Relaxed structures: Cmcm La3TaO7(110) on P-3m1 MgBr2(0001)

1 cell of La3TaO7(110) on 4 of MgBr2(0001), with [1-10] along [1-100]; the film is strained by −1.3% and −1.7% in the plane and +1.2% along its normal. The learned potential PET-MAD placed the film on the substrate, for up to three pairs of terminations. DFT then relaxed up to 6 Å on each side of the interface, with the rest of the substrate held and the rest of the film rigid, and the same atoms of each slab alone.

The interface (24 Br, 18 La, 12 Mg, 42 O and 6 Ta atoms), relaxed in r2SCAN+rVV10:
102
Lattice="0 6.6227 0 -7.6472 0 0 0 0 50.4" pbc="T T F"
Br -5.733 1.105 7.08
Br -1.91 1.105 7.08
Br -7.645 4.416 7.08
Br -3.821 4.416 7.08
Mg -3.823 0.002 8.583
Mg 0 0.002 8.583
Mg -5.735 3.314 8.583
Mg -1.912 3.314 8.583
Br -7.645 2.209 10.078
Br -3.821 2.209 10.078
Br -5.733 5.52 10.078
Br -1.909 5.52 10.078
Br -5.735 1.104 13.338
Br -1.912 1.104 13.338
Br -3.824 4.415 13.338
Br 0 4.415 13.338
Mg -3.824 0 14.835
Mg 0 0 14.835
Mg -5.735 3.311 14.835
Mg -1.912 3.311 14.835
Br -3.824 2.208 16.332
Br 0 2.208 16.332
Br -5.735 5.519 16.332
Br -1.912 5.519 16.332
Br -5.766 1.114 19.559
Br -1.945 1.152 19.57
Br -3.856 4.434 19.616
Br -0.021 4.421 19.607
Mg -0.045 0.022 21.05
Mg -3.851 0.063 21.064
Mg -5.753 3.292 21.107
Mg -1.945 3.333 21.141
Br -3.857 2.222 22.62
Br -0.017 2.199 22.586
Br -5.765 5.559 22.596
Br -1.964 5.577 22.564
La -0.237 4.474 25.204
O -1.83 3.155 25.383
La -5.392 0.997 25.642
O -6.036 3.133 25.655
O -7.544 0.1 26.016
O -3.504 6.398 26.053
La -1.948 2.593 27.616
O -0.327 4.506 27.582
O -5.647 5.961 27.654
O -4.225 1.623 27.796
Ta -3.69 6.25 27.955
Ta -7.549 6.43 28.012
La -5.711 3.491 28.073
O -3.431 4.383 28.164
O -1.827 0.121 28.347
O -7.3 1.684 28.311
O -7.308 6.026 29.916
O -4.009 6.31 29.971
O -1.833 2.844 30.061
O -5.679 3.137 30.373
La -1.862 5.135 30.638
La -7.596 1.82 31.106
La -3.771 1.823 31.108
La -5.685 5.131 31.578
O -1.857 0.531 31.772
O -5.677 0.762 32.111
O -3.492 4.267 32.323
O -0.245 4.257 32.324
O -5.684 3.611 33.823
O -3.474 1.983 33.877
O -0.222 1.976 33.882
La -1.859 0.157 34.084
Ta -7.596 3.89 34.266
Ta -3.771 3.891 34.265
La -5.681 1.002 34.448
O -7.316 5.805 34.644
O -1.861 4.183 34.705
O -4.068 5.8 34.651
O -7.304 3.527 36.209
O -4.053 3.51 36.208
O -1.862 0.397 36.422
O -5.684 0.629 36.758
La -1.862 2.65 36.957
La -7.596 5.958 37.425
La -3.771 5.961 37.427
La -5.685 2.646 37.897
O -1.857 4.668 38.092
O -5.651 4.936 38.453
O -0.187 1.455 38.559
O -3.487 1.782 38.621
O -5.65 1.055 40.175
O -3.479 6.118 40.188
O -7.271 3.43 40.302
La -1.908 4.318 40.436
Ta -3.713 1.377 40.533
Ta -7.499 1.568 40.574
O -1.817 1.852 40.847
O -0.424 6.185 40.797
La -5.771 5.198 40.878
O -4.152 3.287 40.952
O -3.674 1.094 42.524
O -7.326 1.486 42.463
La -1.527 0.165 42.864
O -2.259 4.677 42.868
O -5.656 4.651 43.086
La -4.102 3.349 43.365

The strained slab of Cmcm La3TaO7(110) alone (18 La, 42 O and 6 Ta atoms), relaxed in r2SCAN+rVV10:
66
Lattice="0 6.6227 0 -7.6472 0 0 0 0 32" pbc="T T F"
La -0.317 4.433 6.894
O -1.875 3.113 7.158
La -5.4 0.973 7.388
O -6.115 3.098 7.369
O -7.538 0.045 7.732
O -3.54 6.318 7.799
O -0.364 4.479 9.29
La -1.976 2.575 9.376
O -5.676 5.932 9.411
O -4.262 1.594 9.495
Ta -3.721 6.215 9.697
Ta -7.58 6.398 9.732
La -5.758 3.467 9.79
O -3.473 4.351 9.948
O -7.332 1.654 10.03
O -1.856 0.096 10.073
O -7.342 5.998 11.64
O -4.035 6.313 11.714
O -1.854 2.829 11.808
O -5.713 3.125 12.097
La -1.893 5.125 12.374
La -7.626 1.81 12.842
La -3.802 1.813 12.845
La -5.716 5.121 13.314
O -1.888 0.521 13.509
O -5.707 0.752 13.847
O -0.275 4.247 14.06
O -3.523 4.257 14.059
O -3.505 1.973 15.613
O -0.253 1.966 15.618
O -5.714 3.601 15.559
La -1.89 0.147 15.821
Ta -7.626 3.881 16.002
Ta -3.802 3.881 16.002
La -5.712 0.992 16.184
O -1.892 4.173 16.441
O -7.347 5.795 16.38
O -4.098 5.79 16.387
O -7.335 3.517 17.945
O -4.084 3.5 17.944
O -1.893 0.387 18.158
O -5.715 0.619 18.495
La -1.893 2.64 18.693
La -7.626 5.948 19.162
La -3.802 5.951 19.164
La -5.716 2.636 19.634
O -1.888 4.658 19.828
O -5.682 4.926 20.189
O -0.217 1.445 20.296
O -3.518 1.772 20.358
O -5.681 1.045 21.912
O -3.51 6.108 21.924
O -7.302 3.42 22.038
La -1.939 4.308 22.172
Ta -3.744 1.367 22.269
Ta -7.53 1.558 22.311
O -0.455 6.175 22.533
O -1.847 1.842 22.583
La -5.802 5.188 22.614
O -4.183 3.277 22.689
O -7.357 1.476 24.199
O -3.704 1.084 24.26
La -1.558 0.155 24.601
O -2.29 4.667 24.605
O -5.687 4.641 24.823
La -4.133 3.339 25.101

The interface (24 Br, 18 La, 12 Mg, 42 O and 6 Ta atoms), relaxed in r2SCAN+rVV10:
102
Lattice="0 6.6227 0 -7.6472 0 0 0 0 51.2" pbc="T T F"
Br -5.733 1.105 6.678
Br -1.91 1.105 6.678
Br -7.645 4.416 6.678
Br -3.821 4.416 6.678
Mg -3.823 0.002 8.181
Mg 0 0.002 8.181
Mg -5.735 3.314 8.181
Mg -1.912 3.314 8.181
Br -7.645 2.209 9.676
Br -3.821 2.209 9.676
Br -5.733 5.52 9.676
Br -1.909 5.52 9.676
Br -5.735 1.104 12.936
Br -1.912 1.104 12.936
Br -3.824 4.415 12.936
Br 0 4.415 12.936
Mg -3.824 0 14.434
Mg 0 0 14.434
Mg -5.735 3.311 14.434
Mg -1.912 3.311 14.434
Br -3.824 2.208 15.931
Br 0 2.208 15.931
Br -5.735 5.519 15.931
Br -1.912 5.519 15.931
Br -5.757 1.104 19.138
Br -1.831 1.07 19.134
Br -3.897 4.482 19.119
Br -0.24 4.261 19.723
Mg -3.752 0.022 20.44
Mg -0.008 0.062 20.581
Mg -5.616 3.363 20.58
Br -3.798 2.215 22.051
Mg -1.512 3.487 22.215
Br -5.581 5.444 22.334
Br -7.165 1.932 22.423
Br -1.95 6.001 22.381
O -1.832 3.349 24.087
La -3.521 4.361 25.078
La -1.389 1.452 25.307
O -2.123 5.967 25.796
O -3.583 2.202 26.056
O -6.984 1.654 26.36
O -1.527 2.909 27.522
O -3.859 4.474 27.498
O -6.952 4.466 27.732
La -5.506 6.406 27.773
Ta -7.307 2.58 28.043
Ta -3.478 2.553 28.006
La -1.581 5.52 28.105
O -3.246 0.671 28.417
O -5.361 2.298 28.469
O -7.594 0.627 28.642
O -3.145 3.035 29.879
O -7.572 2.905 29.986
O -5.364 6.098 30.019
O -1.624 5.826 30.416
La -5.396 3.842 30.653
La -7.305 0.531 31.123
La -3.482 0.534 31.121
La -1.572 3.846 31.593
O -5.391 1.824 31.787
O -1.563 1.592 32.126
O -7.026 4.71 32.338
O -3.779 4.72 32.339
O -1.57 5.366 33.838
O -7.008 0.371 33.892
O -3.756 0.378 33.896
La -5.393 2.197 34.099
Ta -7.305 5.086 34.28
Ta -3.482 5.086 34.281
La -1.568 1.352 34.462
O -7.601 3.177 34.666
O -3.203 3.172 34.659
O -5.395 4.795 34.72
O -3.191 5.45 36.224
O -7.587 5.467 36.222
O -5.396 1.957 36.437
O -1.571 1.725 36.773
La -5.396 6.327 36.972
La -7.305 3.016 37.442
La -3.482 3.019 37.44
La -1.572 6.331 37.912
O -5.391 4.309 38.106
O -1.544 4.072 38.537
O -6.988 0.568 38.593
O -3.754 0.621 38.586
O -3.747 2.903 39.992
O -1.535 1.251 40.05
O -7.036 2.884 40.07
Ta -3.452 0.943 40.549
Ta -7.284 0.99 40.49
La -5.369 4.614 40.465
La -1.619 3.76 40.776
O -3.105 5.676 40.853
O -5.358 0.619 41.019
O -0.002 5.695 40.954
O -3.156 1.732 42.274
O -7.501 1.411 42.384
O -5.989 4.214 42.824
La -5.305 2.04 43.212
La -7.376 5.873 43.445
O -5.982 0.388 44.493

The strained slab of Cmcm La3TaO7(110) alone (18 La, 42 O and 6 Ta atoms), relaxed in r2SCAN+rVV10:
66
Lattice="0 6.6227 0 -7.6472 0 0 0 0 33.6" pbc="T T F"
O -2.093 3.153 6.543
La -3.517 4.274 7.598
La -1.434 1.481 7.846
O -2.107 5.93 8.212
O -3.621 2.136 8.652
O -6.951 1.707 8.833
O -1.493 2.91 10.042
O -3.785 4.46 10.08
O -6.893 4.464 10.213
La -5.425 6.403 10.296
Ta -7.248 2.579 10.536
Ta -3.425 2.545 10.569
La -1.516 5.53 10.585
O -3.183 0.65 10.961
O -5.319 2.287 11.005
O -7.535 0.622 11.12
O -7.532 2.9 12.488
O -3.121 2.963 12.461
O -5.324 6.085 12.536
O -1.568 5.797 12.904
La -5.351 3.825 13.167
La -7.26 0.514 13.638
La -3.437 0.517 13.636
La -1.527 3.829 14.108
O -5.346 1.807 14.302
O -1.518 1.575 14.641
O -6.981 4.693 14.853
O -3.733 4.703 14.854
O -6.963 0.355 16.406
O -3.711 0.361 16.411
O -1.525 5.349 16.353
La -5.348 2.18 16.614
Ta -7.26 5.069 16.795
Ta -3.437 5.07 16.796
La -1.522 1.335 16.977
O -7.556 3.16 17.18
O -3.158 3.155 17.174
O -5.35 4.778 17.235
O -3.146 5.433 18.739
O -7.542 5.45 18.737
O -5.351 1.94 18.951
O -1.526 1.708 19.288
La -5.351 6.31 19.487
La -7.26 2.999 19.957
La -3.437 3.002 19.955
La -1.527 6.314 20.427
O -5.346 4.292 20.621
O -6.943 0.551 21.108
O -3.709 0.604 21.101
O -1.499 4.055 21.052
O -3.702 2.887 22.507
O -1.49 1.234 22.565
O -6.991 2.867 22.585
Ta -7.238 0.973 23.005
La -5.324 4.598 22.98
Ta -3.407 0.926 23.064
La -1.574 3.744 23.291
O -3.06 5.659 23.367
O -5.313 0.602 23.534
O -7.604 5.678 23.469
O -3.111 1.715 24.789
O -7.456 1.394 24.899
O -5.944 4.197 25.339
La -5.26 2.024 25.727
La -7.331 5.856 25.959
O -5.937 0.371 27.007

The interface (24 Br, 18 La, 12 Mg, 42 O and 6 Ta atoms), relaxed in r2SCAN+rVV10:
102
Lattice="0 6.6227 0 -7.6472 0 0 0 0 51.84" pbc="T T F"
Br -5.733 1.105 6.606
Br -1.91 1.105 6.606
Br -7.645 4.416 6.606
Br -3.821 4.416 6.606
Mg -3.823 0.002 8.109
Mg 0 0.002 8.109
Mg -5.735 3.314 8.109
Mg -1.912 3.314 8.109
Br -7.645 2.209 9.604
Br -3.821 2.209 9.604
Br -5.733 5.52 9.604
Br -1.909 5.52 9.604
Br -5.735 1.104 12.864
Br -1.912 1.104 12.864
Br -3.824 4.415 12.864
Br 0 4.415 12.864
Mg -3.824 0 14.361
Mg 0 0 14.361
Mg -5.735 3.311 14.361
Mg -1.912 3.311 14.361
Br -3.824 2.208 15.858
Br 0 2.208 15.858
Br -5.735 5.519 15.858
Br -1.912 5.519 15.858
Br -5.703 1.232 19.016
Br -1.903 1.195 19.035
Br -7.627 4.492 19.07
Br -3.785 4.468 19.058
Mg -7.601 0.103 20.502
Mg -3.809 0.096 20.491
Mg -5.722 3.408 20.587
Mg -1.879 3.379 20.577
Br -7.633 2.236 22.041
Br -1.903 5.624 22.025
Br -5.656 5.664 21.988
Br -3.809 2.307 22.102
O -7.218 4.401 24.213
La -0.352 6.285 25.095
La -5.953 3.444 25.626
O -7.221 1.66 25.839
O -6.379 5.523 26.633
O -1.728 6.079 26.834
O -6.161 3.246 28.086
O -4.01 4.782 28.086
La -0.227 1.433 28.239
O -1.777 3.313 28.239
Ta -5.911 5.216 28.549
Ta -2.152 5.21 28.539
La -3.953 2.196 28.671
O -5.628 0.483 28.868
O -0.173 5.438 29.002
O -2.376 0.517 29.136
O -5.64 4.848 30.465
O -2.401 4.881 30.495
O -0.143 1.705 30.591
O -4.052 2 30.877
La -0.201 3.966 31.171
La -5.934 0.651 31.639
La -2.11 0.654 31.641
La -4.024 3.962 32.111
O -0.196 5.984 32.305
O -4.015 6.216 32.644
O -6.23 3.088 32.857
O -1.831 3.098 32.856
O -6.208 0.807 34.414
O -1.813 0.814 34.41
O -4.022 2.442 34.356
La -0.198 5.611 34.617
Ta -5.934 2.721 34.799
Ta -2.11 2.722 34.798
La -4.019 6.456 34.981
O -0.199 3.014 35.238
O -5.655 4.636 35.177
O -2.406 4.631 35.184
O -2.392 2.341 36.741
O -5.643 2.358 36.742
O -0.201 5.851 36.955
O -4.023 6.083 37.291
La -0.201 1.481 37.49
La -5.934 4.789 37.958
La -2.11 4.792 37.961
La -4.024 1.477 38.43
O -0.196 3.499 38.625
O -3.965 3.736 39.024
O -6.229 0.582 39.108
O -1.806 0.617 39.123
O -6.199 4.932 40.477
O -3.991 0.018 40.564
O -1.786 4.958 40.677
La -0.125 3.233 40.872
Ta -2.074 0.229 41.038
Ta -5.955 0.238 41.07
O -5.595 2.144 41.348
La -4.039 3.989 41.365
O -0.18 0.679 41.496
O -2.321 2.204 41.49
O -5.532 6.036 42.781
O -2.566 6.507 42.916
O -3.411 3.725 43.8
La -2.088 1.966 43.997
La -4.127 5.762 44.507
O -3.197 0.885 45.422

The strained slab of Cmcm La3TaO7(110) alone (18 La, 42 O and 6 Ta atoms), relaxed in r2SCAN+rVV10:
66
Lattice="0 6.6227 0 -7.6472 0 0 0 0 34.56" pbc="T T F"
O -6.959 4.628 6.605
La -0.248 6.39 7.558
La -5.872 3.569 8.091
O -7.176 1.793 8.281
O -6.344 5.623 9.129
O -1.656 6.129 9.294
O -6.104 3.331 10.57
O -3.958 4.866 10.558
La -0.166 1.517 10.712
O -1.723 3.387 10.715
Ta -5.856 5.294 11.041
Ta -2.092 5.289 11.005
La -3.897 2.278 11.155
O -5.574 0.565 11.357
O -0.119 5.516 11.49
O -2.318 0.595 11.597
O -5.586 4.931 12.952
O -2.35 4.957 12.967
O -0.092 1.782 13.064
O -3.996 2.075 13.359
La -0.148 4.043 13.65
La -5.882 0.728 14.118
La -2.057 0.731 14.121
La -3.971 4.039 14.591
O -0.143 6.061 14.785
O -3.963 6.293 15.123
O -6.178 3.165 15.336
O -1.778 3.175 15.336
O -3.97 2.519 16.836
O -6.155 0.884 16.894
O -1.76 0.891 16.889
La -0.145 5.688 17.097
Ta -5.882 2.799 17.278
Ta -2.058 2.799 17.278
La -3.967 6.533 17.46
O -0.147 3.091 17.717
O -5.602 4.713 17.657
O -2.354 4.708 17.663
O -5.591 2.435 19.221
O -2.339 2.418 19.22
O -0.148 5.928 19.434
O -3.97 6.16 19.771
La -0.148 1.558 19.969
La -5.882 4.866 20.438
La -2.057 4.869 20.44
La -3.971 1.554 20.91
O -0.143 3.576 21.104
O -3.913 3.813 21.503
O -6.176 0.659 21.587
O -1.754 0.694 21.603
O -3.939 0.095 23.044
O -6.147 5.009 22.956
O -1.733 5.036 23.157
La -0.073 3.31 23.351
Ta -5.902 0.315 23.549
Ta -2.022 0.306 23.518
O -5.543 2.221 23.827
La -3.986 4.066 23.844
O -0.128 0.756 23.976
O -2.269 2.281 23.97
O -5.479 6.113 25.261
O -2.513 6.584 25.396
O -3.358 3.802 26.28
La -2.035 2.043 26.476
La -4.074 5.839 26.986
O -3.145 0.963 27.901
